Relaxed crystal structures

Al2B (P-6m2), relaxed in r2SCAN:
{"group": "P-6m2", "cell": {"a": 3.726, "c": 3.992}, "sites": [["Al", "1a", 0, 0, 0], ["Al", "1d", "1/3", "2/3", 0.5], ["B", "1b", 0, 0, 0.5]]}

Al2B (Cmcm), relaxed in r2SCAN:
{"group": "Cmcm", "cell": {"a": 3.219, "b": 15.319, "c": 2.969}, "sites": [["B", "4c", 0, 0.0281, 0.25], ["Al", "4c", 0, 0.4176, 0.25], ["Al", "4c", 0, 0.1928, 0.25]]}

Al2B (P-3m1), relaxed in r2SCAN:
{"group": "P-3m1", "cell": {"a": 2.944, "c": 129.906}, "sites": [["B", "2d", "1/3", "2/3", 0], ["B", "2d", "1/3", "2/3", 0.0252], ["B", "2d", "1/3", "2/3", -0.0252], ["B", "2d", "1/3", "2/3", 0.0504], ["B", "2d", "1/3", "2/3", -0.0504], ["B", "2d", "1/3", "2/3", 0.0755], ["B", "2d", "1/3", "2/3", -0.0755], ["B", "2d", "1/3", "2/3", 0.1007], ["B", "2d", "1/3", "2/3", -0.1007], ["B", "2d", "1/3", "2/3", 0.1258], ["B", "2d", "1/3", "2/3", -0.1258], ["B", "2d", "1/3", "2/3", 0.1509], ["B", "2d", "1/3", "2/3", -0.1511], ["Al", "2c", 0, 0, 0.0126], ["Al", "2c", 0, 0, 0.0378], ["Al", "2c", 0, 0, 0.0629], ["Al", "2c", 0, 0, 0.0881], ["Al", "2c", 0, 0, 0.1133], ["Al", "2c", 0, 0, 0.1386], ["Al", "2c", 0, 0, 0.1641], ["Al", "2d", "1/3", "2/3", 0.1811], ["Al", "2d", "1/3", "2/3", -0.1984], ["Al", "2c", 0, 0, 0.2156], ["Al", "2d", "1/3", "2/3", 0.2328], ["Al", "2d", "1/3", "2/3", -0.25], ["Al", "2c", 0, 0, 0.2673], ["Al", "2d", "1/3", "2/3", 0.2845], ["Al", "2d", "1/3", "2/3", -0.3018], ["Al", "2c", 0, 0, 0.319], ["Al", "2d", "1/3", "2/3", 0.3363], ["Al", "2d", "1/3", "2/3", -0.3535], ["Al", "2c", 0, 0, 0.3707], ["Al", "2d", "1/3", "2/3", 0.388], ["Al", "2d", "1/3", "2/3", -0.4052], ["Al", "2c", 0, 0, 0.4224], ["Al", "2d", "1/3", "2/3", 0.4397], ["Al", "2d", "1/3", "2/3", -0.4569], ["Al", "2c", 0, 0, 0.4741], ["Al", "2d", "1/3", "2/3", 0.4914]]}

Al2B (P2/m), relaxed in r2SCAN:
{"group": "P2/m", "cell": {"a": 5.081, "b": 2.948, "c": 61.737, "beta": 91.62}, "sites": [["Al", "1a", 0, 0, 0], ["Al", "1e", 0.5, 0.5, 0], ["B", "2m", 0.3425, 0, 0.0258], ["B", "2m", 0.6748, 0, 0.0257], ["B", "2n", 0.1772, 0.5, 0.0255], ["B", "2n", 0.8399, 0.5, 0.0255], ["Al", "2m", 0.0169, 0, 0.0514], ["B", "2m", 0.3572, 0, 0.0777], ["B", "2m", 0.6916, 0, 0.0776], ["B", "2n", 0.1923, 0.5, 0.078], ["B", "2n", 0.857, 0.5, 0.0779], ["Al", "2m", 0.0334, 0, 0.1031], ["Al", "2n", 0.5326, 0.5, 0.1019], ["B", "2m", 0.3752, 0, 0.1299], ["B", "2m", 0.7079, 0, 0.1294], ["B", "2n", 0.2089, 0.5, 0.1297], ["B", "2n", 0.8745, 0.5, 0.1301], ["Al", "2m", 0.0501, 0, 0.1566], ["Al", "2n", 0.5499, 0.5, 0.1565], ["Al", "2m", 0.7265, 0, 0.1923], ["Al", "2n", 0.2275, 0.5, 0.1924], ["Al", "2m", 0.4076, 0, 0.2286], ["Al", "2n", 0.9074, 0.5, 0.2286], ["Al", "2m", 0.0861, 0, 0.2649], ["Al", "2n", 0.586, 0.5, 0.265], ["Al", "2m", 0.7649, 0, 0.3011], ["Al", "2n", 0.2649, 0.5, 0.3011], ["Al", "2m", 0.4437, 0, 0.3372], ["Al", "2n", 0.9438, 0.5, 0.3372], ["Al", "2m", 0.1228, 0, 0.3734], ["Al", "2n", 0.6227, 0.5, 0.3734], ["Al", "2m", 0.8025, 0, 0.4096], ["Al", "2n", 0.302, 0.5, 0.4095], ["Al", "2m", 0.4815, 0, 0.4458], ["Al", "2n", 0.9814, 0.5, 0.4458], ["Al", "2m", 0.1606, 0, 0.4819], ["Al", "2n", 0.661, 0.5, 0.4819]]}

Al2B (P-1), relaxed in r2SCAN:
{"group": "P-1", "cell": {"a": 5.097, "b": 5.094, "c": 41.664, "alpha": 91.08, "beta": 87.82, "gamma": 120.03}, "sites": [["Al", "2i", 0.3331, 0.6667, 0.001], ["B", "2i", 0.3227, 0.0014, 0.0381], ["B", "2i", 0.9877, 0.3343, 0.0381], ["B", "2i", 0.655, 0.6666, 0.0381], ["B", "2i", 0.6548, 0.0012, 0.038], ["B", "2i", 0.9876, 0.6666, 0.038], ["B", "2i", 0.3223, 0.3339, 0.038], ["Al", "2i", 0.977, 0.001, 0.0741], ["Al", "2i", 0.6434, 0.3343, 0.0753], ["B", "2i", 0.2976, 0.001, 0.1143], ["B", "2i", 0.9651, 0.3355, 0.1143], ["B", "2i", 0.6306, 0.6686, 0.1143], ["B", "2i", 0.6306, 0.0013, 0.1148], ["B", "2i", 0.9645, 0.6683, 0.1148], ["B", "2i", 0.2974, 0.3352, 0.1148], ["Al", "2i", 0.9522, 0.0017, 0.1524], ["Al", "2i", 0.286, 0.6683, 0.1511], ["Al", "2i", 0.6188, 0.335, 0.1525], ["Al", "2i", 0.2673, -0.0001, 0.2055], ["Al", "2i", 0.5985, 0.6691, 0.2055], ["Al", "2i", 0.9367, 0.338, 0.2055], ["Al", "2i", 0.5828, 0.0022, 0.2591], ["Al", "2i", 0.9148, 0.6683, 0.2591], ["Al", "2i", 0.2488, 0.3349, 0.2591], ["Al", "2i", 0.8972, 0.0015, 0.3127], ["Al", "2i", 0.2306, 0.6681, 0.3127], ["Al", "2i", 0.5638, 0.3347, 0.3127], ["Al", "2i", 0.2124, 0.0012, 0.3663], ["Al", "2i", 0.5457, 0.6681, 0.3663], ["Al", "2i", 0.8791, 0.3346, 0.3663], ["Al", "2i", 0.5274, 0.0006, 0.4198], ["Al", "2i", 0.8609, 0.6674, 0.4198], ["Al", "2i", 0.1942, 0.334, 0.4198], ["Al", "2i", 0.8423, 0, 0.4732], ["Al", "2i", 0.1759, 0.6669, 0.4732], ["Al", "2i", 0.5092, 0.3337, 0.4732]]}

Al2B (C2/m), relaxed in r2SCAN:
{"group": "C2/m", "cell": {"a": 5.11, "b": 8.856, "c": 42.042, "beta": 92.44}, "sites": [["Al", "4g", 0, 0.1666, 0], ["Al", "4i", 0.0262, 0, 0.5823], ["Al", "4i", 0.0786, 0, 0.7404], ["Al", "4i", 0.2369, 0, 0.2068], ["Al", "4i", 0.2914, 0, 0.3655], ["Al", "4i", 0.3536, 0, 0.5285], ["Al", "4i", 0.3933, 0, 0.6874], ["Al", "4i", 0.4475, 0, 0.8455], ["Al", "4i", 0.4737, 0, 0.9253], ["Al", "8j", 0.0261, 0.3333, 0.5815], ["Al", "8j", 0.0267, 0.1666, 0.0759], ["Al", "8j", 0.0525, 0.1666, 0.1547], ["Al", "8j", 0.0792, 0.3333, 0.7404], ["Al", "8j", 0.1051, 0.1663, 0.3126], ["Al", "8j", 0.1635, 0.172, 0.4716], ["Al", "8j", 0.2107, 0.1673, 0.6345], ["Al", "8j", 0.2366, 0.3337, 0.2068], ["B", "2c", 0, 0, 0.5], ["B", "4i", 0.127, 0, 0.8848], ["B", "4i", 0.1536, 0, 0.9618], ["B", "4i", 0.1808, 0, 0.0382], ["B", "4i", 0.2063, 0, 0.1147], ["B", "8j", 0.127, 0.3333, 0.8848], ["B", "8j", 0.1529, 0.3336, 0.9619], ["B", "8j", 0.18, 0.3336, 0.0382], ["B", "8j", 0.2062, 0.3334, 0.1147]]}

Al2B (R-3m), relaxed in r2SCAN:
{"group": "R-3m", "cell": {"a": 2.949, "c": 30.054}, "sites": [["B", "6c", 0, 0, 0.3346], ["Al", "6c", 0, 0, 0.0555], ["Al", "6c", 0, 0, 0.2038]]}

Al2B (I4/m), relaxed in r2SCAN:
{"group": "I4/m", "cell": {"a": 5.47, "c": 4.785}, "sites": [["B", "4e", 0, 0, 0.1848], ["Al", "8h", 0.186, 0.3488, 0]]}

Al2B (P21/c), relaxed in r2SCAN:
{"group": "P2_1/c", "cell": {"a": 17.111, "b": 7.392, "c": 6.305, "beta": 90.02}, "sites": [["Al", "4e", 0.0355, 0.1756, 0.4737], ["Al", "4e", 0.0454, 0.5385, 0.3451], ["Al", "4e", 0.1004, 0.6241, 0.7618], ["Al", "4e", 0.1851, 0.1388, 0.0639], ["Al", "4e", 0.1925, 0.6098, 0.1122], ["Al", "4e", 0.2847, 0.1024, 0.3936], ["Al", "4e", 0.2932, 0.6394, 0.4479], ["Al", "4e", 0.3657, 0.1232, 0.748], ["Al", "4e", 0.4455, 0.6467, 0.0577], ["Al", "4e", 0.4496, 0.104, 0.1058], ["B", "4e", 0.1559, 0.112, 0.4049], ["B", "4e", 0.1577, 0.6388, 0.4421], ["B", "4e", 0.3219, 0.1393, 0.0703], ["B", "4e", 0.3216, 0.6148, 0.1036], ["B", "4e", 0.4929, 0.1324, 0.7557]]}
